Relaxed structures: Pnma BaCeO3(010) on P-4m2 InGaSb2(001) [zincblende (100)]

1 cell of BaCeO3(010) on 2 of InGaSb2(001), with [001] along [110]; the film is strained by +1.2% and +0.9% in the plane and −0.7% along its normal. The learned potential PET-MAD placed the film on the substrate, for up to three pairs of terminations. DFT then relaxed up to 6 Å on each side of the interface, with the rest of the substrate held and the rest of the film rigid, and the same atoms of each slab alone.

The interface (10 Ba, 10 Ce, 8 Ga, 8 In, 30 O and 16 Sb atoms), relaxed in r2SCAN+rVV10:
82
Lattice="4.4447 4.4447 0 -4.4447 4.4447 0 0 0 60.48" pbc="T T F"
Ga 2.224 2.224 7.517
Sb -2.216 4.168 7.525
Sb 2.224 4.727 7.529
In 0.003 0.003 9.311
In 0 4.449 9.314
Sb 0.005 2.225 11.045
Sb -0.005 6.671 11.046
Ga -2.222 2.222 12.514
Ga 2.222 2.222 12.514
Sb -2.222 4.445 14
Sb 2.222 4.445 14
In 0 0 15.708
In 0 4.445 15.708
Sb 0 2.222 17.415
Sb 0 6.667 17.415
Ga -2.222 2.222 18.902
Ga 2.222 2.222 18.902
Sb -2.222 4.445 20.388
Sb 2.222 4.445 20.388
In 0 0 22.096
In 0 4.445 22.096
Sb 0 2.222 23.803
Sb 0 6.667 23.803
Ga -2.222 2.222 25.29
Ga 2.222 2.222 25.29
Sb -2.224 4.434 26.765
Sb 2.225 4.455 26.766
In -4.443 4.444 28.471
In 0.001 4.445 28.462
Sb 0.251 2.225 30.192
Sb -0.252 6.663 30.193
Ga -2.223 2.225 31.036
O -2.223 2.228 32.899
Ce 0.075 2.204 33.504
Ce -0.073 6.68 33.505
O 4.422 4.439 33.687
O 0.004 4.443 33.822
O -2.223 6.652 34.025
O -0.492 2.112 35.583
Ba -2.181 4.406 35.595
Ba 2.18 4.502 35.572
O 0.531 6.76 35.58
O 2.242 2.461 37.407
O -0.249 4.434 37.544
Ce 0.038 2.216 37.791
Ce 0.024 6.633 37.793
O -4.166 4.428 38.138
O 2.244 6.4 38.147
O 0.309 2.645 39.953
Ba -2.131 4.302 39.955
Ba 2.371 4.362 39.955
O -0.423 6.385 39.955
O -4.165 4.428 41.767
O 2.244 6.404 41.762
Ce 0.02 2.209 42.131
Ce 0.018 6.654 42.131
O 2.239 2.465 42.501
O -0.236 4.434 42.492
O -0.269 1.773 44.308
Ba 2.112 4.502 44.31
Ba -2.279 4.558 44.308
O 0.456 6.923 44.308
O 2.239 2.468 46.118
O -0.238 4.435 46.119
Ce 0.019 2.209 46.484
Ce 0.018 6.653 46.485
O -4.166 4.428 46.845
O 2.244 6.4 46.854
Ba -2.103 4.302 48.639
Ba 2.371 4.334 48.644
O 0.27 2.666 48.678
O -0.439 6.404 48.679
O -3.9 4.408 50.609
O 2.261 6.127 50.614
Ce 0.029 2.243 50.887
Ce -0.016 6.643 50.887
O 2.244 2.689 51.241
O -0.465 4.426 51.236
Ba -2.499 4.498 52.9
Ba 2.175 4.727 52.904
O -0.161 1.692 52.958
O 0.532 6.831 52.958

The strained slab of Pnma BaCeO3(010) alone (10 Ba, 10 Ce and 30 O atoms), relaxed in r2SCAN+rVV10:
50
Lattice="4.4447 4.4447 0 -4.4447 4.4447 0 0 0 33.6" pbc="T T F"
O -2.21 2.249 7.005
O 4.424 4.437 7.018
Ce -0.021 2.208 7.079
Ce 0.023 6.695 7.078
O 0.012 4.444 7.397
O -2.217 6.661 7.399
Ba -2.231 4.472 9.11
Ba 2.202 4.462 9.107
O -0.247 1.919 9.173
O 0.323 6.909 9.173
O 2.238 2.49 11.04
O -0.263 4.435 11.052
Ce 0.038 2.216 11.388
Ce 0.012 6.636 11.388
O -4.169 4.43 11.732
O 2.241 6.402 11.741
O 0.306 2.648 13.547
Ba -2.135 4.304 13.549
Ba 2.367 4.364 13.55
O -0.427 6.387 13.549
O -4.168 4.43 15.362
O 2.241 6.407 15.357
Ce 0.016 2.212 15.725
Ce 0.015 6.656 15.725
O 2.235 2.467 16.095
O -0.24 4.436 16.087
O -0.272 1.776 17.903
Ba 2.109 4.505 17.904
Ba -2.282 4.56 17.902
O 0.453 6.926 17.902
O 2.236 2.471 19.712
O -0.242 4.437 19.714
Ce 0.016 2.212 20.079
Ce 0.014 6.655 20.08
O -4.169 4.43 20.44
O 2.241 6.402 20.449
Ba -2.107 4.304 22.234
Ba 2.368 4.337 22.238
O 0.267 2.668 22.272
O -0.442 6.406 22.274
O -3.903 4.411 24.204
O 2.258 6.129 24.208
Ce 0.025 2.246 24.481
Ce -0.019 6.645 24.481
O 2.241 2.692 24.835
O -0.468 4.428 24.83
Ba -2.503 4.5 26.494
Ba 2.172 4.73 26.498
O -0.165 1.694 26.553
O 0.529 6.834 26.553

The interface (10 Ba, 10 Ce, 8 Ga, 8 In, 30 O and 16 Sb atoms), relaxed in r2SCAN+rVV10:
82
Lattice="4.4447 4.4447 0 -4.4447 4.4447 0 0 0 60.48" pbc="T T F"
Ga 2.224 2.224 7.676
Sb -2.216 4.168 7.683
Sb 2.224 4.727 7.688
In 0.003 0.003 9.469
In 0 4.449 9.472
Sb 0.005 2.225 11.204
Sb -0.005 6.671 11.204
Ga -2.222 2.222 12.672
Ga 2.222 2.222 12.672
Sb -2.222 4.445 14.159
Sb 2.222 4.445 14.159
In 0 0 15.866
In 0 4.445 15.866
Sb 0 2.222 17.573
Sb 0 6.667 17.573
Ga -2.222 2.222 19.06
Ga 2.222 2.222 19.06
Sb -2.222 4.445 20.547
Sb 2.222 4.445 20.547
In 0 0 22.254
In 0 4.445 22.254
Sb 0 2.222 23.962
Sb 0 6.667 23.962
Ga -2.222 2.222 25.448
Ga 2.222 2.222 25.448
Sb -2.234 4.439 26.914
Sb 2.223 4.451 26.927
In -4.442 4.443 28.637
In -0.015 4.424 28.611
Sb 0.288 2.229 30.366
Sb -0.222 6.645 30.38
Ga -2.19 2.207 31.204
O -2.094 2.255 33.057
Ba 4.292 4.339 33.331
Ba -0.292 4.382 33.308
O -2.497 5.755 33.45
O 1.778 4.219 34.969
O -0.096 6.742 35.062
Ce -2.341 6.404 35.399
Ce 2.088 6.394 35.402
O -0.151 1.582 35.653
O -1.997 4.109 35.801
O 2.355 2.395 37.587
Ba -0.037 4.025 37.615
O 1.666 6.097 37.577
Ba 0.025 8.524 37.589
O -0.118 1.686 39.391
O -2.083 4.154 39.397
Ce -2.343 6.38 39.76
Ce 2.1 6.38 39.76
O 1.846 4.16 40.122
O -0.124 6.635 40.13
O -1.906 2.205 41.938
Ba 4.194 4.228 41.939
Ba -0.197 4.284 41.937
O -2.631 5.944 41.938
O 1.844 4.161 43.749
O -0.123 6.639 43.747
Ce -2.344 6.38 44.114
Ce 2.1 6.379 44.115
O -0.118 1.681 44.484
O -2.084 4.154 44.475
Ba -0.049 4.028 46.292
O 1.659 6.111 46.292
O -2.054 6.816 46.29
Ba 0.008 8.533 46.293
O -0.118 1.686 48.099
O -2.083 4.154 48.104
Ce -2.343 6.38 48.468
Ce 2.1 6.38 48.468
O 1.808 4.162 48.781
O -0.128 6.672 48.794
O -2.034 2.188 50.651
O -2.607 6.077 50.653
Ba -0.149 4.205 50.755
Ba -0.168 8.631 50.76
O 2.092 4.161 52.431
O -0.132 6.387 52.432
O -0.128 1.975 52.804
O -2.39 4.157 52.79
Ce -2.389 6.377 52.776
Ce 2.106 6.426 52.779

The strained slab of Pnma BaCeO3(010) alone (10 Ba, 10 Ce and 30 O atoms), relaxed in r2SCAN+rVV10:
50
Lattice="4.4447 4.4447 0 -4.4447 4.4447 0 0 0 33.6" pbc="T T F"
O -1.861 2.126 7.057
O -2.529 5.902 7.056
Ba -0.406 4.243 7.16
Ba 4.243 4.447 7.16
O 1.63 4.173 8.816
O -0.132 6.857 8.815
Ce -2.341 6.419 9.132
Ce 2.066 6.383 9.132
O -0.112 1.473 9.416
O -1.877 4.153 9.415
O 2.352 2.373 11.335
O 1.664 6.138 11.334
Ba -0.028 4.026 11.357
Ba 0.014 8.515 11.355
O -0.12 1.691 13.147
O -2.084 4.159 13.152
Ce -2.344 6.386 13.516
Ce 2.099 6.385 13.516
O 1.844 4.166 13.877
O -0.125 6.641 13.886
O -1.908 2.21 15.693
Ba 4.193 4.234 15.694
Ba -0.198 4.29 15.693
O -2.633 5.95 15.693
O 1.843 4.166 17.504
O -0.125 6.645 17.502
Ce -2.345 6.386 17.869
Ce 2.099 6.384 17.87
O -0.12 1.687 18.239
O -2.085 4.159 18.23
Ba -0.051 4.033 20.047
O 1.657 6.116 20.047
O -2.055 6.822 20.046
Ba 0.007 8.538 20.048
O -0.12 1.691 21.855
O -2.084 4.159 21.86
Ce -2.344 6.386 22.223
Ce 2.099 6.385 22.223
O 1.807 4.168 22.537
O -0.13 6.677 22.549
O -2.035 2.194 24.406
O -2.608 6.082 24.408
Ba -0.15 4.21 24.51
Ba -0.169 8.636 24.515
O 2.091 4.166 26.186
O -0.134 6.392 26.188
O -2.391 4.162 26.546
Ce -2.39 6.383 26.531
Ce 2.104 6.431 26.534
O -0.129 1.98 26.559

The interface (10 Ba, 10 Ce, 8 Ga, 8 In, 30 O and 16 Sb atoms), relaxed in r2SCAN+rVV10:
82
Lattice="4.4447 4.4447 0 -4.4447 4.4447 0 0 0 60.48" pbc="T T F"
In -0.002 0.01 7.618
Sb -0.004 2.684 7.769
Sb -0.002 6.226 7.767
Ga -2.228 2.229 9.313
Ga 2.219 2.226 9.312
Sb 2.245 4.449 10.84
Sb -2.244 4.451 10.841
In 0 0 12.538
In 0 4.445 12.538
Sb 0 2.222 14.246
Sb 0 6.667 14.246
Ga -2.222 2.222 15.733
Ga 2.222 2.222 15.733
Sb -2.222 4.445 17.219
Sb 2.222 4.445 17.219
In 0 0 18.927
In 0 4.445 18.927
Sb 0 2.222 20.634
Sb 0 6.667 20.634
Ga -2.222 2.222 22.121
Ga 2.222 2.222 22.121
Sb -2.222 4.445 23.607
Sb 2.222 4.445 23.607
In 0 0 25.315
In 0 4.445 25.315
Sb 0.001 2.244 27.01
Sb -0.002 6.645 27.01
Ga -2.222 2.222 28.499
Ga 2.222 2.222 28.505
Sb -2.616 4.441 30.023
Sb 2.615 4.447 30.023
In 0 4.447 30.838
O 0 4.447 32.956
Ce -2.293 4.449 33.428
Ce 2.29 4.418 33.427
O 2.195 2.204 33.575
O 2.226 6.651 33.73
O -0.001 8.862 33.939
Ba -0.046 2.273 35.489
O 1.762 4.307 35.515
O -1.725 4.536 35.512
Ba 0.038 6.607 35.504
O 0.019 0.232 37.342
O 1.973 6.643 37.459
Ce -2.202 4.397 37.717
Ce 2.262 4.423 37.715
O 0.022 4.164 38.071
O -1.944 6.636 38.062
Ba 0.148 2.126 39.88
O -2.646 4.149 39.879
O 2.531 4.854 39.877
Ba 0.091 6.51 39.879
O 0.022 4.168 41.686
O -1.942 6.636 41.691
Ce -2.204 4.417 42.055
Ce 2.242 4.418 42.055
O 0.016 0.228 42.425
O 1.986 6.642 42.417
Ba -0.11 2.266 44.234
O 1.954 3.982 44.232
O -1.766 4.687 44.232
Ba -0.056 6.766 44.232
O 0.017 0.232 46.042
O 1.984 6.643 46.043
Ce -2.204 4.417 46.409
Ce 2.241 4.418 46.409
O 0.022 4.164 46.778
O -1.944 6.636 46.77
Ba 0.149 2.098 48.568
O -2.661 4.168 48.603
O 2.493 4.875 48.602
Ba 0.119 6.511 48.563
O 0.039 3.89 50.538
O -1.677 6.617 50.534
Ce -2.238 4.406 50.811
Ce 2.251 4.452 50.811
O 0.022 0.453 51.165
O 1.757 6.634 51.16
Ba -0.047 2.491 52.828
Ba -0.277 6.706 52.824
O 2.061 3.9 52.882
O -1.69 4.595 52.882
